Relaxed structures: Fm-3m TaN(100) on P42/nmc HfO2(001)

5 cells of TaN(100) on 4 of HfO2(001), with [031] along [100]; the film is strained by +2.7% and +2.7% in the plane and −0.9% along its normal. The learned potential PET-MAD placed the film on the substrate, for up to three pairs of terminations. DFT then relaxed up to 6 Å on each side of the interface, with the rest of the substrate held and the rest of the film rigid, and the same atoms of each slab alone.

The interface (28 Hf, 30 N, 56 O and 30 Ta atoms), relaxed in r2SCAN+rVV10:
144
Lattice="7.1284 0 0 0 7.1284 0 0 0 44.8" pbc="T T F"
O 1.755 0.008 7.206
O 5.319 0.008 7.206
O 1.755 3.572 7.206
O 5.319 3.572 7.206
Hf 1.76 1.789 8.15
Hf 5.324 1.789 8.15
Hf 1.76 5.354 8.15
Hf 5.324 5.354 8.15
O 3.543 1.791 9.083
O 7.107 1.791 9.083
O 3.543 5.355 9.083
O 7.107 5.355 9.083
O 1.761 0.007 9.815
O 5.325 0.007 9.815
O 1.761 3.571 9.815
O 5.325 3.571 9.815
Hf 3.541 0.001 10.788
Hf 7.105 0.001 10.788
Hf 3.541 3.565 10.788
Hf 7.105 3.565 10.788
O 3.56 1.783 11.786
O 7.124 1.783 11.786
O 3.56 5.347 11.786
O 7.124 5.347 11.786
O 1.784 0 12.384
O 5.348 0 12.384
O 1.784 3.564 12.384
O 5.348 3.564 12.384
Hf 1.782 1.782 13.398
Hf 5.346 1.782 13.398
Hf 1.782 5.346 13.398
Hf 5.346 5.346 13.398
O 0 1.782 14.436
O 3.564 1.782 14.436
O 0 5.346 14.436
O 3.564 5.346 14.436
O 1.782 0 14.936
O 5.346 0 14.936
O 1.782 3.564 14.936
O 5.346 3.564 14.936
Hf 0 0 15.974
Hf 3.564 0 15.974
Hf 0 3.564 15.974
Hf 3.564 3.564 15.974
O 0 1.782 17.012
O 3.564 1.782 17.012
O 0 5.346 17.012
O 3.564 5.346 17.012
O 1.782 0 17.512
O 5.346 0 17.512
O 1.782 3.564 17.512
O 5.346 3.564 17.512
Hf 1.782 1.782 18.55
Hf 5.346 1.782 18.55
Hf 1.782 5.346 18.55
Hf 5.346 5.346 18.55
O 0.022 1.482 19.536
O 3.566 5.019 19.478
O 3.551 1.738 19.599
O 7.105 5.34 19.617
O 5.271 7.038 19.984
O 1.672 3.416 20.085
O 5.447 3.338 20.25
O 1.861 6.898 20.323
Hf 7.033 7.07 21.037
Hf 3.46 3.53 21.077
Hf 3.682 0.112 21.162
Hf 0.058 3.507 21.381
O 3.86 5.373 21.951
O 0.35 1.607 22.222
O 3.288 1.757 22.18
O 0.086 5.394 22.281
O 5.382 0.137 22.559
O 1.976 3.786 22.65
O 5.63 3.406 22.916
Hf 5.116 5.238 23.525
Hf 6.28 1.475 23.995
Hf 2.471 2.209 24.052
Hf 1.347 5.329 24.14
O 1.847 0.28 24.285
O 0.582 3.148 24.541
O 3.371 4.827 24.51
O 6.528 6.29 24.533
O 4.416 1.817 24.591
N 6.799 1.168 26.198
N 5.483 4.147 26.269
N 1.276 5.296 26.292
N 2.511 2.542 26.413
Ta 1.842 0.323 26.597
Ta 4.679 1.964 26.641
Ta 0.209 3.232 26.598
Ta 3.468 4.677 26.614
Ta 6.278 6.211 26.624
N 4.015 6.88 26.599
Ta 6.792 1.229 28.515
Ta 1.034 5.582 28.507
Ta 2.723 2.666 28.63
Ta 5.342 3.977 28.606
N 0.495 3.374 28.706
Ta 3.736 6.78 28.713
N 1.761 0.645 28.76
N 4.674 1.696 28.795
N 3.167 4.719 28.762
N 5.964 6.166 28.766
N 6.968 1.129 30.735
N 1.053 5.309 30.723
N 2.55 2.608 30.848
N 5.29 4.216 30.785
N 4.123 7.021 30.846
Ta 1.908 0.281 30.898
Ta 4.877 2.008 30.926
Ta 0.194 3.237 30.871
Ta 3.182 4.962 30.917
Ta 6.242 6.267 30.93
Ta 6.672 1.188 32.976
Ta 2.395 2.614 32.976
Ta 5.246 4.04 32.976
Ta 0.969 5.466 32.976
Ta 3.821 6.891 32.976
N 1.659 0.465 33.055
N 4.511 1.891 33.055
N 0.234 3.316 33.055
N 3.085 4.742 33.055
N 5.936 6.168 33.055
N 6.916 1.292 35.123
N 2.639 2.717 35.123
N 5.49 4.143 35.123
N 1.213 5.569 35.123
N 4.064 6.995 35.123
Ta 1.918 0.575 35.271
Ta 4.77 2.001 35.271
Ta 0.493 3.427 35.271
Ta 3.344 4.852 35.271
Ta 6.196 6.278 35.271
Ta 6.699 1.219 37.205
Ta 2.422 2.645 37.205
Ta 5.274 4.071 37.205
Ta 0.997 5.496 37.205
Ta 3.848 6.922 37.205
N 1.725 0.512 37.521
N 4.577 1.938 37.521
N 0.3 3.363 37.521
N 3.151 4.789 37.521
N 6.002 6.215 37.521

The strained slab of Fm-3m TaN(100) alone (30 N and 30 Ta atoms), relaxed in r2SCAN+rVV10:
60
Lattice="7.1284 0 0 0 7.1284 0 0 0 25.6" pbc="T T F"
N 6.69 1.082 7.146
N 5.313 4.05 7.146
N 1.08 5.308 7.221
N 2.417 2.493 7.36
N 3.852 6.847 7.401
Ta 6.134 6.075 7.528
Ta 1.669 0.392 7.576
Ta 4.662 1.927 7.562
Ta 0.203 3.209 7.555
Ta 3.203 4.605 7.557
Ta 6.745 1.004 9.463
Ta 5.175 3.916 9.492
Ta 0.943 5.571 9.471
Ta 3.7 6.721 9.54
N 4.625 1.628 9.625
Ta 2.649 2.612 9.579
N 0.322 3.29 9.578
N 3.001 4.696 9.646
N 5.828 6.048 9.6
N 1.757 0.59 9.668
N 0.982 5.242 11.65
N 6.881 1.086 11.661
N 5.211 4.172 11.665
N 4.053 6.956 11.708
Ta 1.841 0.226 11.809
Ta 4.753 1.957 11.81
N 2.448 2.549 11.759
Ta 0.077 3.194 11.777
Ta 3.12 4.906 11.829
Ta 6.156 6.207 11.817
N 1.569 0.379 13.947
Ta 6.582 1.103 13.867
N 4.42 1.805 13.947
Ta 2.305 2.529 13.867
N 0.143 3.231 13.947
Ta 5.156 3.954 13.867
N 2.995 4.656 13.947
Ta 0.879 5.38 13.867
N 5.846 6.082 13.947
Ta 3.731 6.806 13.867
N 6.825 1.206 16.015
N 2.548 2.632 16.015
N 5.4 4.058 16.015
N 1.123 5.483 16.015
N 3.974 6.909 16.015
Ta 1.828 0.49 16.162
Ta 4.679 1.915 16.162
Ta 0.402 3.341 16.162
Ta 3.254 4.767 16.162
Ta 6.105 6.192 16.162
Ta 6.609 1.134 18.097
Ta 2.332 2.559 18.097
Ta 5.183 3.985 18.097
Ta 0.906 5.411 18.097
Ta 3.758 6.837 18.097
N 1.635 0.426 18.413
N 4.486 1.852 18.413
N 0.209 3.277 18.413
N 3.061 4.703 18.413
N 5.912 6.129 18.413
